Relaxed crystal structures

LiBa2TcO6 (Fm-3m), relaxed in r2SCAN:
{"group": "Fm-3m", "cell": {"a": 8.09}, "sites": [["Ba", "8c", 0.25, 0.25, 0.25], ["Li", "4a", 0, 0, 0], ["Tc", "4b", 0.5, 0.5, 0.5], ["O", "24e", 0.2678, 0, 0]]}

Ba2ZnMoO6 (R-3m), relaxed in r2SCAN:
{"group": "R-3m", "cell": {"a": 5.804, "c": 28.435}, "sites": [["Ba", "6c", 0, 0, 0.1285], ["Ba", "6c", 0, 0, 0.2817], ["Zn", "6c", 0, 0, 0.4036], ["Mo", "3a", 0, 0, 0], ["Mo", "3b", 0, 0, 0.5], ["O", "18h", 0.1547, 0.8453, 0.4602], ["O", "18h", 0.1772, 0.8228, 0.6278]]}

Ba2ZnMoO6 (Pmc21), relaxed in r2SCAN:
{"group": "Pmc2_1", "cell": {"a": 5.224, "b": 5.507, "c": 11.177}, "sites": [["Ba", "2a", 0, 0.9211, 0.395], ["Ba", "2b", 0.5, 0.9719, 0.1303], ["Mo", "2a", 0, 0.4866, 0.158], ["Zn", "2b", 0.5, 0.429, 0.3956], ["O", "2a", 0, 0.1582, 0.1516], ["O", "2a", 0, 0.6556, 0.0236], ["O", "4c", 0.2504, 0.5935, 0.2499], ["O", "2b", 0.5, 0.1052, 0.3584], ["O", "2b", 0.5, 0.6434, 0.5191]]}
